Relaxed structures from a DFT study of these cases:
- tetrakis(tert-butoxo)hafnium adsorbed on a full inhibitor layer of ethanol (bound by EtOH → C2H5O* + ½ H2; 6.7 per nm²) on bare W(110)
- the reaction Hf(OtBu)4 → C16H35HfO4* + H* (by C-H scission; Hf(OtBu)4 = tetrakis(tert-butoxo)hafnium) at a full inhibitor layer of ethanol (bound by EtOH → C2H5O* + ½ H2; 6.7 per nm²) on bare W(110)
- the reaction [C2H5O]* + Hf(OtBu)4 → OtBu* + [C2H5O]Hf(OtBu)3 (Hf(OtBu)4 = tetrakis(tert-butoxo)hafnium) at a full inhibitor layer of ethanol (bound by EtOH → C2H5O* + ½ H2; 6.7 per nm²) on bare W(110)
- the reaction Hf(OtBu)4 → Hf(OtBu)3* + OtBu* (Hf(OtBu)4 = tetrakis(tert-butoxo)hafnium) at a full inhibitor layer of ethanol (bound by EtOH → C2H5O* + ½ H2; 6.7 per nm²) on bare W(110)
- tetrakis(tert-butoxo)hafnium adsorbed on a full inhibitor layer of ethanol (bound by EtOH → C2H5O* + ½ H2; 6.7 per nm²), less one molecule per cell, on bare W(110)
- the reaction Hf(OtBu)4 → C16H35HfO4* + H* (by C-H scission; Hf(OtBu)4 = tetrakis(tert-butoxo)hafnium) at a full inhibitor layer of ethanol (bound by EtOH → C2H5O* + ½ H2; 6.7 per nm²), less one molecule per cell, on bare W(110)
- the reaction Hf(OtBu)4 → Hf(OtBu)3* + OtBu* (Hf(OtBu)4 = tetrakis(tert-butoxo)hafnium) at a full inhibitor layer of ethanol (bound by EtOH → C2H5O* + ½ H2; 6.7 per nm²), less one molecule per cell, on bare W(110)
- the reaction [C2H5O]* + Hf(OtBu)4 → OtBu* + [C2H5O]Hf(OtBu)3 (Hf(OtBu)4 = tetrakis(tert-butoxo)hafnium) at a full inhibitor layer of ethanol (bound by EtOH → C2H5O* + ½ H2; 6.7 per nm²), less one molecule per cell, on bare W(110)

They can include metastable forms and reference structures, such as a clean host or a free molecule. Learned potentials proposed many of the starting structures, and made any amorphous part.

A slab (C34H81HfO13W84), relaxed in r2SCAN+rVV10 with the first 42 atoms held:
213
Lattice="12.9382 0 0 -5.9863 11.47 0 0 0 32.5" pbc="T T F"
W 3.862 0.273 6
W 11.586 0.819 6
W 6.373 1.365 6
W 1.159 1.912 6
W 8.883 2.458 6
W 3.669 3.004 6
W -1.545 3.55 6
W 6.179 4.096 6
W 0.965 4.643 6
W 8.69 5.189 6
W 3.476 5.735 6
W -1.738 6.281 6
W 5.986 6.827 6
W 0.772 7.374 6
W 8.497 7.92 6
W 3.283 8.466 6
W -1.931 9.012 6
W 5.793 9.558 6
W 0.579 10.104 6
W -4.635 10.651 6
W 3.09 11.197 6
W 0 0 8.235
W 7.724 0.546 8.235
W 2.51 1.092 8.235
W 10.235 1.639 8.235
W 5.021 2.185 8.235
W -0.193 2.731 8.235
W 7.531 3.277 8.235
W 2.317 3.823 8.235
W 10.042 4.37 8.235
W 4.828 4.916 8.235
W -0.386 5.462 8.235
W 7.338 6.008 8.235
W 2.124 6.554 8.235
W -3.09 7.101 8.235
W 4.635 7.647 8.235
W -0.579 8.193 8.235
W 7.145 8.739 8.235
W 1.931 9.285 8.235
W -3.283 9.832 8.235
W 4.441 10.378 8.235
W -0.772 10.924 8.235
W 6.371 1.362 10.449
W 3.86 0.267 10.471
W 11.578 0.83 10.509
W 1.155 1.923 10.476
W 8.889 2.47 10.482
W 3.67 3.002 10.47
W -1.551 3.54 10.472
W 6.183 4.118 10.486
W 0.962 4.632 10.469
W 8.693 5.192 10.48
W 3.48 5.736 10.478
W -1.731 6.279 10.477
W 5.998 6.852 10.493
W 0.784 7.381 10.461
W 8.503 7.907 10.471
W 3.302 8.479 10.461
W -1.924 9.004 10.479
W 5.798 9.559 10.509
W 0.584 10.077 10.462
W -4.644 10.662 10.465
W 3.101 11.192 10.484
W 7.677 0.561 12.566
W 2.548 0.974 12.635
W 5.057 2.291 12.646
W 7.495 3.198 12.626
W 4.737 4.84 12.646
W -0.443 5.489 12.566
W 2.111 6.547 12.562
W -3.194 9.763 12.619
W -0.755 11.002 12.622
W 0.137 0.047 12.66
W 10.309 1.664 12.71
W -0.173 2.672 12.711
W 2.307 3.884 12.683
W 10.041 4.389 12.659
W 7.386 6.128 12.723
W -3.093 7.078 12.66
W 4.62 7.689 12.66
W -0.544 8.195 12.743
W 7.177 8.778 12.674
W 1.905 9.323 12.695
W 4.318 10.344 12.689
O 5.633 6.126 14.034
O 4.279 0.943 14.052
O 8.204 4.55 14.052
O -2.331 8.379 14.114
O 6.89 10.133 14.239
O 10.397 0.255 14.285
O 1.084 3.285 14.322
O 0.709 8.813 14.388
H 0.353 5.112 14.965
H 1.621 7.052 15.004
H 4.867 7.785 15.033
H 8.576 0.073 15.238
H -4.234 10.385 15.161
C 5.306 6.794 15.298
C 0.8 4.191 15.391
C 1.136 7.947 15.443
C 9.647 0.164 15.498
C 4.363 0.86 15.495
C 8.179 4.523 15.519
H 3.453 5.719 15.495
C -5.279 10.193 15.46
H 6.187 3.731 15.634
H -1.408 6.391 15.627
C -2.278 8.37 15.576
H 7.444 2.498 15.729
H 0.22 0.788 15.752
H 5.422 0.96 15.751
H 9.698 2.276 15.831
H 3.834 2.916 15.841
H 9.197 4.274 15.828
H 1.754 4.487 15.84
H -1.418 8.993 15.832
H -1.96 11.324 15.764
H 2.463 1.798 15.852
H -1.059 3.298 15.925
H 7.947 5.535 15.879
H 6.251 6.998 15.853
H -3.195 8.829 15.942
H 3.041 8.836 15.871
C 7.181 3.516 16.028
H -3.15 6.487 16.027
H 0.255 7.597 15.986
H 7.591 9.214 15.959
H 3.956 10.706 15.995
C 3.509 1.918 16.143
C 4.332 5.975 16.093
C -2.184 6.977 16.124
C -5.77 11.324 16.321
C 9.895 1.357 16.385
C -0.124 3.587 16.41
H 4.799 5.056 16.449
C 2.088 8.655 16.371
H 10.923 1.384 16.74
H 1.672 9.616 16.68
H 6.155 11.13 16.672
H 0.319 2.706 16.879
H 4.016 6.547 16.967
O 7.679 7.307 16.993
H 7.148 3.574 17.12
H 3.583 1.834 17.229
H -0.338 4.32 17.191
H -1.962 7.043 17.191
H -5.121 11.433 17.194
H 9.228 1.322 17.251
H 2.254 8.05 17.265
H -0.326 10.164 17.493
H 10.507 3.811 17.777
H 5.348 8.288 17.796
H 9.399 5.16 18.053
H -1.996 10.131 18.088
H 3.026 4.711 18.157
H 6.562 9.52 18.161
C 7.307 7.48 18.304
C -0.969 10.402 18.343
H 5.871 5.848 18.409
H 5.062 0.01 18.521
C 10.12 4.494 18.542
C 6.188 8.538 18.453
H -4.024 8.873 18.69
H 7.529 5.377 18.789
H 2.11 3.387 18.893
C 6.785 6.162 18.919
O -1.761 5.263 19.043
C 2.871 4.148 19.078
H -3.632 7.203 19.116
C 8.515 7.958 19.138
H 1.591 9.712 19.099
H 8.631 3.101 19.247
H 3.809 3.653 19.342
O -0.59 8.243 19.277
H 5.812 8.607 19.479
C 9.456 3.697 19.646
H 3.666 6.735 19.565
C -0.517 9.628 19.577
O 1.233 5.733 19.755
C 0.929 9.971 19.927
H 6.566 6.258 19.987
Hf -0.55 6.43 19.973
H 10.174 3.022 20.115
H 1.041 11.036 20.144
C 2.414 5.087 20.191
H 8.257 8.164 20.184
H 9.051 4.365 20.41
C 3.462 6.158 20.469
H -2.464 9.645 20.512
H 4.399 5.715 20.808
H 1.244 9.406 20.808
C -1.438 9.928 20.756
H -1.417 10.991 21.009
H 3.098 6.842 21.239
H 1.323 3.56 21.261
C 2.101 4.3 21.461
H -1.12 9.357 21.631
H 2.987 3.78 21.831
O -0.984 6.464 21.832
H 1.743 4.977 22.24
H 9.338 6.318 22.153
H 10.713 4.244 22.539
H -3.016 7.887 22.724
C -3.056 6.821 22.955
C -1.645 6.254 23.068
C -1.684 4.753 23.338
H -0.669 4.353 23.379
H 9.331 6.687 23.888
H -0.812 8.047 23.937
H 0.168 6.594 24.19
C -0.853 6.978 24.151
H -2.181 4.54 24.286
H -1.315 6.838 25.13

A slab (C18H45O9W84), relaxed in r2SCAN+rVV10 with the first 42 atoms held:
156
Lattice="12.9382 0 0 -5.9863 11.47 0 0 0 25" pbc="T T F"
W 3.862 0.273 6
W 11.586 0.819 6
W 6.373 1.365 6
W 1.159 1.912 6
W 8.883 2.458 6
W 3.669 3.004 6
W -1.545 3.55 6
W 6.179 4.096 6
W 0.965 4.643 6
W 8.69 5.189 6
W 3.476 5.735 6
W -1.738 6.281 6
W 5.986 6.827 6
W 0.772 7.374 6
W 8.497 7.92 6
W 3.283 8.466 6
W -1.931 9.012 6
W 5.793 9.558 6
W 0.579 10.104 6
W -4.635 10.651 6
W 3.09 11.197 6
W 0 0 8.235
W 7.724 0.546 8.235
W 2.51 1.092 8.235
W 10.235 1.639 8.235
W 5.021 2.185 8.235
W -0.193 2.731 8.235
W 7.531 3.277 8.235
W 2.317 3.823 8.235
W 10.042 4.37 8.235
W 4.828 4.916 8.235
W -0.386 5.462 8.235
W 7.338 6.008 8.235
W 2.124 6.554 8.235
W -3.09 7.101 8.235
W 4.635 7.647 8.235
W -0.579 8.193 8.235
W 7.145 8.739 8.235
W 1.931 9.285 8.235
W -3.283 9.832 8.235
W 4.441 10.378 8.235
W -0.772 10.924 8.235
W 3.86 0.272 10.467
W 11.576 0.827 10.505
W 6.371 1.365 10.451
W 1.155 1.923 10.479
W 8.889 2.469 10.481
W 3.672 3.008 10.474
W -1.549 3.537 10.471
W 6.183 4.119 10.489
W 0.962 4.632 10.47
W 8.695 5.193 10.488
W 3.48 5.736 10.48
W -1.732 6.279 10.482
W 5.998 6.85 10.491
W 0.783 7.379 10.46
W 8.503 7.906 10.476
W 3.295 8.482 10.454
W -1.925 9.005 10.472
W 5.797 9.561 10.504
W 0.581 10.079 10.458
W -4.647 10.664 10.459
W 3.099 11.193 10.484
W 7.671 0.559 12.568
W 2.548 0.977 12.635
W 7.494 3.202 12.633
W -0.443 5.486 12.575
W 2.116 6.547 12.557
W 4.65 7.686 12.641
W -3.199 9.774 12.604
W -0.756 11.016 12.614
W 0.136 0.044 12.662
W 10.305 1.65 12.712
W 5.053 2.302 12.652
W -0.178 2.657 12.702
W 2.306 3.892 12.692
W 10.044 4.381 12.65
W 4.75 4.847 12.661
W 7.386 6.128 12.733
W -3.087 7.093 12.674
W -0.549 8.201 12.726
W 7.174 8.781 12.678
W 1.901 9.317 12.691
W 4.326 10.322 12.687
O 4.286 0.951 14.06
O 8.255 4.535 14.062
O 5.582 6.203 14.067
O -2.314 8.467 14.104
O 10.37 0.229 14.29
O 1.031 3.328 14.294
O 6.902 10.136 14.263
O 0.716 8.735 14.382
H 0.019 5.046 14.898
H 1.704 6.967 14.865
H 8.497 0.06 15.151
H -4.288 10.566 15.239
C 0.607 4.208 15.347
C 1.105 7.767 15.358
C 9.56 0.078 15.461
C 4.374 0.935 15.507
C 8.418 4.423 15.506
C 5.543 6.503 15.491
C -5.289 10.179 15.483
H 5.496 7.595 15.575
C -2.237 8.552 15.564
H 7.473 2.504 15.692
H 9.437 4.071 15.688
H 3.436 6.169 15.724
H -2.361 6.425 15.726
H 0.212 7.266 15.749
H 5.38 1.277 15.764
H 2.306 1.444 15.811
H 3.397 2.828 15.771
H 1.502 4.665 15.785
H -1.187 8.719 15.801
H 7.749 9.151 15.85
H -1.713 11.359 15.811
H -1.069 3.008 15.861
H 6.377 3.866 15.919
H 8.355 5.431 15.91
H 6.492 6.174 15.918
H -2.793 9.442 15.857
H 3.796 10.563 15.881
H 9.699 2.145 15.99
H -0.128 0.59 16.064
C 3.297 1.795 16.111
C 7.389 3.508 16.114
H 4.431 4.756 16.072
H 9.061 7.29 16.07
H 2.874 8.734 16.082
C 4.375 5.841 16.168
C -2.792 7.315 16.193
C -0.227 3.492 16.364
C 9.815 1.172 16.464
C 1.905 8.407 16.463
C 6.973 11.067 16.492
H 6.003 10.66 16.78
H 10.817 1.12 16.883
H 0.361 2.729 16.88
H 1.373 9.273 16.863
H -0.614 4.22 17.1
H 3.365 1.769 17.201
H 7.554 3.457 17.193
H 4.375 6.101 17.229
H 9.095 1.101 17.283
H -2.519 7.24 17.251
H 2.06 7.694 17.274
H -5.348 11.158 17.389
H 10.277 3.816 18.074
H 9.353 5.325 18.127
O -1.539 5.537 18.223
C 10.287 4.843 18.532
C 10.07 4.664 20.042
H 9.154 4.101 20.252
H -2.019 4.131 20.476
H -2.935 5.641 20.524
